Relaxed point defects in Ag2HgGeTeS3 (Cm)

Each is one defect in a periodic cell, named by the atoms that it adds and removes. Nearby atoms may have rearranged, and its site needn't be the most stable one. Unless it was free, the lattice is the bulk crystal's, which may come from another functional.

Hg in place of one S atom (Ag12Ge6Hg7S17Te6, charge -1, atomic moments summing to 0.7 μB), loosely relaxed in r2SCAN+rVV10:
48
Lattice="8.1907 -3.9781 -5.8568 -8.4065 3.9781 -5.9677 8.2986 7.9562 0.0555" pbc="T T T"
S 6.116 6.181 -10.3
Hg 1.077 0.548 -9.756
Ge 1.682 3.728 -9.062
Ge 5.851 7.958 -8.921
Hg -2.335 4.081 -8.724
Hg 5.744 4.093 -8.741
S 3.799 0.056 -7.987
S 8.178 3.88 -7.658
S 4.002 7.858 -7.711
S -0.07 4.16 -7.596
Te 7.594 -0.04 -7.255
Te -4.687 3.742 -7.333
Te 7.882 7.99 -7.306
Te -0.424 8.067 -7.324
Te 3.556 3.982 -7.163
Te 11.988 3.979 -7.183
Ag -3.488 6.055 -6.398
Ag 7.769 -2.652 -6.09
Ag 4.278 -1.431 -6.009
Ag 4.348 1.532 -5.998
Ag 0.188 2.363 -5.89
Ag 8.496 5.608 -5.9
Hg 10.334 -1.478 -5.769
Ag 8.453 2.267 -5.754
Ag 0.146 10.433 -5.768
Ag 12.525 1.616 -5.738
Ag 0.079 5.805 -5.726
Ag 4.193 6.298 -5.724
Ag 4.205 9.302 -5.681
S -2.07 2.281 -4.595
S 2.166 1.812 -4.464
S 6.311 5.779 -4.54
S 10.45 6.185 -4.492
S 6.235 2.167 -4.423
S -2.118 5.882 -4.404
S 2.075 9.642 -4.37
S 6.085 -2.141 -4.337
S 10.399 1.752 -4.345
S 2.076 6.05 -4.312
Ge 1.867 -0.006 -3.195
Ge -2.477 4.015 -3.195
Ge 6.1 4.023 -3.154
Hg 5.794 8.024 -3.195
Hg 10.107 3.957 -3.095
Ge 1.836 7.894 -3.045
Hg 1.758 3.856 -2.864
S 8.243 7.739 -2.051
S 4.275 4.017 -1.865

Hg in place of one Te atom (Ag12Ge6Hg7S18Te5, charge +2), loosely relaxed in r2SCAN+rVV10:
48
Lattice="8.1907 -3.9781 -5.8568 -8.4065 3.9781 -5.9677 8.2986 7.9562 0.0555" pbc="T T T"
S 1.867 2.212 -10.45
S 5.986 6.144 -10.393
Hg 2.23 0.009 -9.287
Ge 5.759 7.955 -9.139
Ge 1.664 3.949 -9.006
Hg 5.708 3.912 -8.925
S -0.209 3.744 -7.8
S 8.105 4.206 -7.756
S 4.186 0.011 -7.693
S 4.073 7.948 -7.727
Hg 7.93 7.941 -7.482
Te 7.871 0.05 -7.299
Te -4.723 4.007 -7.327
Te -0.504 7.937 -7.33
Te 11.868 3.934 -7.233
Te 3.549 3.974 -7.249
Ag 8.386 2.482 -5.968
Ag 0.006 5.491 -6.034
Ag 8.254 -2.348 -5.858
Ag 4.142 -1.674 -5.875
Ag -4.078 6.377 -5.912
Ag 4.182 9.614 -5.879
Ag -0.068 10.329 -5.892
Ag 12.377 1.511 -5.813
Ag 4.277 1.657 -5.803
Ag 0.073 2.341 -5.805
Ag 8.394 5.59 -5.755
Ag 4.136 6.35 -5.81
S 6.144 -2.157 -4.456
S 2.058 1.744 -4.53
S -2.113 2.147 -4.535
S 6.29 2.203 -4.487
S -2.082 5.77 -4.54
S 6.192 5.801 -4.513
S 1.932 6.23 -4.534
S 1.965 9.745 -4.538
S 10.267 1.749 -4.424
S 10.342 6.176 -4.409
Ge -2.21 3.972 -3.198
Ge 6.033 3.996 -3.152
Ge 1.79 0.01 -3.111
Hg 1.841 3.993 -3.138
Ge 1.777 7.979 -3.127
Hg 5.835 0.096 -3.037
Hg 10.094 3.948 -3.002
Hg 5.879 7.932 -3.003
S 4.177 3.952 -1.921
S 8.238 7.964 -1.838

Hg in place of one Te atom (Ag12Ge6Hg7S18Te5, charge -2), relaxed in r2SCAN+rVV10:
48
Lattice="8.1907 -3.9781 -5.8568 -8.4065 3.9781 -5.9677 8.2986 7.9562 0.0555" pbc="T T T"
S 1.988 2.209 -10.465
S 5.989 6.189 -10.515
Ge 1.706 3.949 -9.157
Hg 5.715 4.137 -9.048
Ge 6.055 7.963 -8.954
Hg 1.046 -0.027 -8.416
S 3.975 0.108 -8.027
S -0.148 3.784 -7.882
S 3.987 7.954 -7.866
S 8.179 4.187 -7.809
Te 11.97 3.976 -7.371
Te 7.839 -0.056 -7.275
Te -4.642 3.963 -7.324
Te 3.573 3.994 -7.328
Te -0.573 8.019 -7.348
Hg 7.21 7.947 -6.321
Ag 4.219 -1.48 -6.15
Ag 0.066 5.561 -6.117
Ag 4.277 1.549 -6.023
Ag 8.289 2.416 -6.025
Ag 12.393 1.596 -5.911
Ag -4.007 6.342 -5.858
Ag 4.24 6.393 -5.921
Ag 4.335 9.472 -5.897
Ag 0.262 2.459 -5.846
Ag 0.091 10.395 -5.75
Ag 8.366 -2.456 -5.725
Ag 8.527 5.491 -5.737
S 6.072 -2.223 -4.638
S 2.01 6.143 -4.559
S 2.144 9.705 -4.578
S 2.175 1.765 -4.476
S 10.241 1.825 -4.473
S 6.201 2.069 -4.483
S -2.007 2.359 -4.545
S 6.19 5.615 -4.491
S -1.957 5.898 -4.505
S 10.469 6.185 -4.417
Hg 5.816 -0.187 -3.161
Ge -2.268 4.124 -3.157
Ge 1.837 7.989 -3.242
Hg 5.984 7.995 -3.193
Ge 1.866 -0.009 -3.122
Ge 5.945 3.841 -3.132
Hg 1.757 4.022 -3.126
Hg 10.089 3.946 -2.889
S 4.1 3.868 -1.9
S 8.3 7.935 -1.842

Hg in place of one Te atom (Ag12Ge6Hg7S18Te5, charge -4), loosely relaxed in r2SCAN+rVV10:
48
Lattice="8.1907 -3.9781 -5.8568 -8.4065 3.9781 -5.9677 8.2986 7.9562 0.0555" pbc="T T T"
S 1.958 2.207 -10.526
S 6.012 6.217 -10.546
Ge 1.718 3.911 -9.156
Ge 6.173 7.971 -8.977
Hg -2.54 3.6 -8.859
Hg 5.742 4.36 -8.82
Hg 1.049 0.03 -8.223
S 4.062 0.108 -8.195
S -0.076 3.775 -7.799
S 4.098 7.971 -7.833
S 8.091 4.213 -7.684
Te -0.506 8.06 -7.547
Te 7.822 -0.083 -7.432
Te 3.53 4.007 -7.257
Te -4.656 3.902 -7.173
Te 11.587 3.97 -7.006
Ag 4.33 -1.479 -6.313
Ag 4.407 1.503 -6.141
Ag 0.021 5.698 -6.136
Hg 7.134 7.943 -6.062
Ag 12.505 1.51 -6.013
Ag 8.305 2.296 -6.015
Ag -4.009 6.385 -5.907
Ag 0.121 10.441 -5.866
Ag 8.343 -2.488 -5.805
Ag 0.376 2.353 -5.754
Ag 4.136 6.482 -5.771
Ag 8.582 5.56 -5.564
Ag 4.3 9.351 -5.635
S -2 2.938 -5.092
S 6.142 5.05 -5.001
S 6.081 -2.206 -4.641
S 2.328 1.746 -4.471
S 10.31 1.765 -4.485
S 1.936 6.181 -4.472
S -1.968 6.255 -4.487
S 2.051 9.707 -4.485
S 6.25 1.71 -4.434
S 10.593 6.271 -4.398
Ge -2.203 4.306 -3.386
Hg 5.536 7.921 -3.427
Ge 6.036 3.646 -3.331
Hg 1.841 3.971 -3.151
Ge 1.744 8.01 -3.106
Ge 1.925 0.025 -3.046
Hg 10.252 3.959 -3.004
S -0.029 0.007 -2.011
S 4.222 3.854 -2.029

Hg in place of one Te atom (Ag12Ge6Hg7S18Te5, charge +1, atomic moments summing to 0.7 μB), relaxed in r2SCAN+rVV10:
48
Lattice="8.1907 -3.9781 -5.8568 -8.4065 3.9781 -5.9677 8.2986 7.9562 0.0555" pbc="T T T"
S 1.891 2.2 -10.448
S 5.956 6.188 -10.408
Hg 2.138 0.009 -9.153
Ge 1.653 3.941 -9.026
Hg 5.691 4.008 -9.003
Ge 5.857 7.951 -8.978
S -0.215 3.746 -7.814
S 8.094 4.204 -7.771
S 4.216 0.004 -7.711
S 4.006 7.954 -7.724
Hg 8.11 7.938 -7.452
Te 7.885 0.019 -7.302
Te -4.702 4.033 -7.332
Te 3.553 3.958 -7.277
Te -0.529 7.962 -7.334
Te 11.852 3.93 -7.248
Ag -0.01 5.504 -6.061
Ag 8.349 2.47 -5.99
Ag 4.137 -1.68 -5.893
Ag -4.07 6.399 -5.905
Ag 4.185 9.624 -5.894
Ag -0.07 10.341 -5.861
Ag 8.253 -2.364 -5.821
Ag 12.365 1.515 -5.813
Ag 4.273 1.648 -5.826
Ag 0.096 2.373 -5.794
Ag 4.126 6.341 -5.833
Ag 8.397 5.557 -5.737
S 6.119 -2.204 -4.469
S 2.076 1.749 -4.511
S -2.104 2.146 -4.548
S 6.275 2.192 -4.478
S -2.072 5.778 -4.533
S 6.179 5.801 -4.525
S 1.917 6.234 -4.548
S 1.983 9.758 -4.54
S 10.237 1.745 -4.431
S 10.348 6.168 -4.394
Ge -2.193 3.972 -3.205
Hg 1.838 4.015 -3.151
Ge 6.021 3.995 -3.16
Ge 1.8 0.003 -3.108
Hg 5.817 -0.006 -3.112
Ge 1.764 7.993 -3.146
Hg 10.105 3.929 -2.962
Hg 5.887 7.938 -2.999
S 4.165 3.961 -1.933
S 8.244 7.963 -1.831

Hg in place of one Te atom (Ag12Ge6Hg7S18Te5, charge -1, atomic moments summing to 0.7 μB), loosely relaxed in r2SCAN+rVV10:
48
Lattice="8.1907 -3.9781 -5.8568 -8.4065 3.9781 -5.9677 8.2986 7.9562 0.0555" pbc="T T T"
S 6.008 6.138 -10.526
S 2.008 2.244 -10.448
Hg 0.644 0.005 -9.148
Ge 1.707 3.975 -9.117
Ge 6.099 7.954 -9.1
Hg 5.72 4.066 -9.02
S 3.875 0.086 -8.01
S -0.153 3.791 -7.86
S 8.177 4.179 -7.812
S 4.15 7.93 -7.836
Te 7.772 -0.018 -7.264
Te -4.64 3.942 -7.314
Te 3.584 3.993 -7.311
Te 11.931 3.972 -7.295
Te -0.504 7.986 -7.335
Hg 7.403 7.968 -6.418
Ag 4.154 -1.457 -6.102
Ag 0.047 5.548 -6.058
Ag 4.292 1.523 -6.008
Ag 8.327 2.434 -5.996
Ag 12.381 1.586 -5.889
Ag -4.004 6.308 -5.901
Ag 4.231 6.368 -5.882
Ag 4.363 9.468 -5.895
Ag 8.378 -2.385 -5.758
Ag 0.123 10.33 -5.779
Ag 0.226 2.56 -5.74
Ag 8.503 5.414 -5.689
S 6.077 -2.185 -4.641
S 2.175 1.765 -4.474
S 6.212 2.134 -4.496
S -2.032 2.275 -4.496
S 6.212 5.701 -4.463
S -2.008 5.835 -4.506
S 2.019 6.138 -4.532
S 2.181 9.704 -4.539
S 10.27 1.838 -4.449
S 10.447 6.178 -4.405
Ge 1.848 7.972 -3.214
Hg 5.837 -0.101 -3.14
Ge 1.868 -0.003 -3.112
Ge 5.988 3.901 -3.123
Hg 1.749 4.002 -3.083
Ge -2.364 4.068 -3.148
Hg 5.966 7.971 -3.061
Hg 10.19 3.957 -2.895
S 0.018 -0.011 -1.869
S 4.137 3.897 -1.893

Hg in place of one Te atom (Ag12Ge6Hg7S18Te5, charge -3, atomic moments summing to 0.7 μB), relaxed in r2SCAN+rVV10:
48
Lattice="8.1907 -3.9781 -5.8568 -8.4065 3.9781 -5.9677 8.2986 7.9562 0.0555" pbc="T T T"
S 6.037 6.195 -10.511
S 1.91 2.109 -10.4
Ge 1.715 3.912 -9.154
Ge 6.06 7.959 -8.973
Hg 5.786 4.273 -8.853
S 4.103 0.103 -8.121
Hg 1.219 0.152 -7.911
S 3.976 7.994 -7.938
S -0.093 3.83 -7.809
S 8.174 4.198 -7.663
Te -0.486 8.043 -7.489
Te 7.877 -0.074 -7.399
Te 3.559 4.003 -7.285
Te 11.911 3.984 -7.286
Te -4.67 3.893 -7.248
Hg 7.011 7.875 -6.275
Ag 4.332 -1.476 -6.215
Ag 4.359 1.52 -6.082
Ag 0.04 5.673 -6.098
Ag 12.507 1.581 -5.981
Ag 8.264 2.305 -5.995
Ag 8.378 -2.499 -5.87
Ag 0.357 2.298 -5.884
Ag 4.129 6.468 -5.925
Ag 0.118 10.443 -5.888
Ag -4.087 6.275 -5.792
Ag 4.151 9.387 -5.758
Ag 8.51 5.513 -5.553
S -1.997 2.747 -4.943
S 6.107 5.257 -4.718
S 6.133 -2.225 -4.627
S 10.316 1.728 -4.545
S 2.276 1.786 -4.465
S -1.958 6.162 -4.492
S 1.976 6.218 -4.504
S 10.555 6.266 -4.476
S 6.239 1.802 -4.427
S 2.03 9.831 -4.413
Hg 5.715 8.031 -3.587
Ge -2.172 4.247 -3.336
Ge 6 3.663 -3.211
Ge 1.891 0.019 -3.111
Hg 10.12 3.934 -3.135
Hg 1.895 4.047 -3.107
Ge 1.798 8.044 -3.143
Hg 5.87 -0.341 -2.952
S 8.237 7.935 -2.006
S 4.196 3.783 -1.897

Hg in place of one Ge atom (Ag12Ge5Hg7S18Te6, charge -2), loosely relaxed in r2SCAN+rVV10:
48
Lattice="8.1907 -3.9781 -5.8568 -8.4065 3.9781 -5.9677 8.2986 7.9562 0.0555" pbc="T T T"
S 6.097 6.193 -10.453
S 2.029 2.115 -10.316
Ge 1.776 3.947 -9.06
Hg 5.753 3.875 -9.124
Ge 5.846 7.947 -9.09
Hg 1.727 -0.047 -8.675
S 3.96 7.918 -7.914
S -0.076 3.965 -7.814
S 8.166 3.966 -7.822
S 3.874 0.02 -7.475
Te -4.692 3.977 -7.365
Te 11.942 3.929 -7.271
Te 3.693 4.047 -7.316
Te 7.657 7.882 -7.282
Te -0.533 8.011 -7.335
Te 7.781 -0.006 -7.093
Ag 0.155 2.301 -5.962
Ag 0.181 5.612 -5.96
Ag -4.138 6.436 -6.031
Ag 4.148 9.482 -5.982
Ag 12.534 1.54 -5.863
Ag 8.449 2.408 -5.876
Ag 8.389 5.5 -5.862
Ag 4.252 6.436 -5.881
Ag 0.128 10.399 -5.876
Ag 8.501 -2.38 -5.835
Ag 4.269 -1.732 -5.803
Ag 4.249 1.756 -5.769
S -2.088 2.005 -4.789
S -2.061 5.951 -4.8
S 6.277 -2.179 -4.472
S 2.053 1.84 -4.455
S 6.225 5.748 -4.499
S 2.1 6.181 -4.508
S 10.333 6.204 -4.464
S 2.082 9.78 -4.473
S 10.407 1.766 -4.437
S 6.282 2.192 -4.446
Hg -2.426 3.983 -3.254
Ge 1.839 7.974 -3.166
Hg 5.858 8.066 -3.185
Ge 1.801 0.027 -3.149
Ge 5.984 3.992 -3.132
Hg 9.969 3.992 -3.092
Hg 5.923 -0.003 -3.03
Hg 1.594 4.036 -3.006
S 4.089 4.012 -1.995
S -0.042 0.017 -1.916

Hg in place of one Ge atom (Ag12Ge5Hg7S18Te6, charge -1, atomic moments summing to 0.7 μB), loosely relaxed in r2SCAN+rVV10:
48
Lattice="8.1907 -3.9781 -5.8568 -8.4065 3.9781 -5.9677 8.2986 7.9562 0.0555" pbc="T T T"
S 6.105 6.201 -10.459
S 2.034 2.123 -10.315
Hg 5.745 3.902 -9.15
Ge 5.853 7.946 -9.085
Ge 1.77 3.945 -9.045
Hg 1.71 -0.046 -8.712
S 3.964 7.902 -7.905
S 8.16 3.924 -7.807
S -0.077 3.959 -7.793
S 3.871 0.011 -7.489
Te -4.687 3.975 -7.352
Te 11.959 3.941 -7.258
Te 3.714 4.033 -7.307
Te 7.671 7.868 -7.278
Te -0.515 8.029 -7.336
Te 7.816 -0.005 -7.091
Ag 0.142 2.291 -5.959
Ag 0.159 5.632 -5.973
Ag -4.137 6.445 -6.044
Ag 4.143 9.465 -5.985
Ag 12.53 1.533 -5.856
Ag 8.426 2.411 -5.854
Ag 8.379 5.473 -5.872
Ag 4.246 6.435 -5.879
Ag 0.132 10.422 -5.895
Ag 8.502 -2.386 -5.819
Ag 4.257 -1.719 -5.812
Ag 4.257 1.735 -5.801
S -2.093 2.003 -4.783
S -2.066 5.958 -4.794
S 6.271 -2.174 -4.461
S 2.063 1.839 -4.463
S 6.225 5.745 -4.498
S 2.092 6.18 -4.506
S 10.319 6.218 -4.463
S 2.075 9.771 -4.468
S 10.4 1.757 -4.431
S 6.27 2.185 -4.43
Hg -2.412 3.986 -3.262
Ge 1.839 7.966 -3.16
Hg 5.857 8.053 -3.197
Ge 1.808 0.038 -3.142
Hg 1.599 4.026 -3.052
Ge 5.99 3.996 -3.125
Hg 9.978 3.997 -3.107
Hg 5.926 -0.008 -3.011
S 4.088 4.033 -1.989
S -0.046 0.066 -1.901

Ge in place of one S atom (Ag12Ge7Hg6S17Te6, charge -2), loosely relaxed in r2SCAN+rVV10:
48
Lattice="8.1907 -3.9781 -5.8568 -8.4065 3.9781 -5.9677 8.2986 7.9562 0.0555" pbc="T T T"
Ge 2.009 2.405 -11.013
S 5.998 6.163 -10.327
Hg 1.544 0.486 -9.408
Ge 1.637 3.96 -9.186
Hg 5.7 3.948 -8.894
Ge 5.87 7.949 -8.943
S 3.96 0.05 -7.902
S -0.158 4.03 -7.773
S 8.174 3.859 -7.746
S 4.042 8.021 -7.678
Te -4.703 4.044 -7.353
Te 3.503 4.049 -7.294
Te 11.982 3.977 -7.275
Te 7.891 7.819 -7.346
Te -0.57 7.929 -7.321
Te 7.775 -0.229 -7.16
Ag 4.276 -1.501 -5.994
Ag 4.176 1.621 -5.968
Ag 0.051 2.235 -6.031
Ag 8.389 2.192 -5.9
Ag 8.522 5.456 -5.864
Ag 0.262 5.578 -5.899
Ag 8.268 -2.657 -5.805
Ag 12.397 1.586 -5.792
Ag 4.275 6.358 -5.838
Ag -3.782 6.457 -5.841
Ag 4.141 9.656 -5.773
Ag -0.015 10.282 -5.848
S -2.085 2.3 -4.58
S 2.016 1.786 -4.515
S 6.175 2.168 -4.528
S -1.875 5.828 -4.459
S 6.306 5.753 -4.543
S 10.435 6.183 -4.465
S 1.979 9.659 -4.457
S 6.126 -2.221 -4.427
S 2.148 6.053 -4.39
S 10.307 1.973 -4.347
Ge 1.817 -0.006 -3.167
Ge 6.004 3.977 -3.201
Hg 5.869 8.056 -3.217
Ge -2.284 4.046 -3.11
Ge 1.833 7.898 -3.128
Hg 5.939 0.007 -2.979
Hg 1.762 3.891 -2.945
Hg 10.075 4.089 -2.922
S 8.226 7.798 -1.954
S 4.199 3.946 -1.899

Ge in place of one S atom (Ag12Ge7Hg6S17Te6, charge -1, atomic moments summing to 0.6 μB), relaxed in r2SCAN+rVV10:
48
Lattice="8.1907 -3.9781 -5.8568 -8.4065 3.9781 -5.9677 8.2986 7.9562 0.0555" pbc="T T T"
Ge 2.027 2.355 -10.962
S 6.03 6.185 -10.348
Hg 1.401 0.391 -9.422
Ge 1.677 3.968 -9.138
Ge 5.858 7.956 -8.954
Hg 5.763 4.039 -8.842
S 3.932 0.01 -7.897
S 8.181 3.889 -7.738
S -0.122 4.036 -7.749
S 4.012 7.975 -7.718
Te -4.666 3.944 -7.364
Te 3.535 4.01 -7.274
Te 11.95 3.994 -7.252
Te 7.83 7.836 -7.295
Te -0.571 7.945 -7.312
Te 7.751 -0.132 -7.222
Ag 4.317 -1.506 -5.95
Ag 4.212 1.581 -5.969
Ag 0.087 2.259 -6.002
Ag -3.772 6.343 -6.041
Ag 8.222 -2.629 -5.876
Ag 8.392 2.262 -5.853
Ag 12.436 1.604 -5.793
Ag 8.521 5.475 -5.834
Ag 0.146 5.604 -5.844
Ag 4.271 6.345 -5.838
Ag 4.17 9.546 -5.769
Ag 0.014 10.312 -5.849
S -2.075 2.258 -4.568
S 2.06 1.797 -4.516
S 6.179 2.185 -4.511
S 6.299 5.766 -4.535
S 10.458 6.182 -4.462
S 2.005 9.685 -4.459
S 6.183 -2.191 -4.411
S 10.339 1.935 -4.364
S -1.997 5.823 -4.432
S 2.114 6.098 -4.437
Ge 1.854 0.005 -3.18
Ge 6.007 3.994 -3.182
Hg 5.856 8.005 -3.16
Ge -2.349 3.995 -3.142
Ge 1.832 7.919 -3.136
Hg 5.984 0.059 -2.963
Hg 1.75 3.924 -3.01
Hg 10.051 4.063 -2.951
S 8.26 7.806 -1.968
S 4.179 4.005 -1.915

Ge in place of one Ag atom (Ag11Ge7Hg6S18Te6, charge +3), loosely relaxed in r2SCAN+rVV10:
48
Lattice="8.1907 -3.9781 -5.8568 -8.4065 3.9781 -5.9677 8.2986 7.9562 0.0555" pbc="T T T"
S 1.608 2.117 -10.603
S 6.211 6.077 -10.471
Ge 1.566 4.03 -9.144
Ge 6.03 7.831 -9.125
Hg 5.685 3.963 -9.035
Hg 1.697 -0.381 -8.919
S 4.14 7.951 -7.965
S -0.238 3.979 -7.865
S 4.014 -0.01 -7.766
S 8.083 3.876 -7.83
Te -4.612 3.769 -7.368
Te 3.486 3.909 -7.42
Te -0.463 7.914 -7.404
Te 7.825 0.235 -7.29
Te 7.836 8.012 -7.306
Te 11.768 4.001 -7.146
Ge 8.152 -2.037 -5.969
Ag 8.295 5.585 -5.98
Ag -4.239 6.128 -5.954
Ag 4.228 6.305 -6.027
Ag 0.174 10.18 -5.995
Ag 4.144 1.643 -5.885
Ag 12.602 1.639 -5.853
Ag 0.083 2.428 -5.917
Ag 0.005 5.553 -5.893
Ag 4.37 9.321 -5.869
Ag 4.17 -1.563 -5.787
Ag 8.453 2.633 -5.703
S 6.312 -2.196 -4.641
S 6.161 2.358 -4.596
S -2.17 5.698 -4.551
S 2.05 6.135 -4.57
S 2.14 9.609 -4.579
S 10.402 1.779 -4.509
S -2.021 2.096 -4.467
S 6.183 5.877 -4.47
S 2.032 1.864 -4.445
S 10.215 6.301 -4.439
Ge -2.401 3.91 -3.227
Ge 1.783 7.877 -3.162
Ge 1.867 0.107 -3.08
Hg 10.112 4.045 -3.089
Hg 1.955 4.066 -3.076
Ge 5.987 4.078 -3.124
Hg 5.862 0.44 -2.995
Hg 5.641 7.926 -3.043
S 4.199 3.934 -1.798
S -0.001 0.184 -1.598
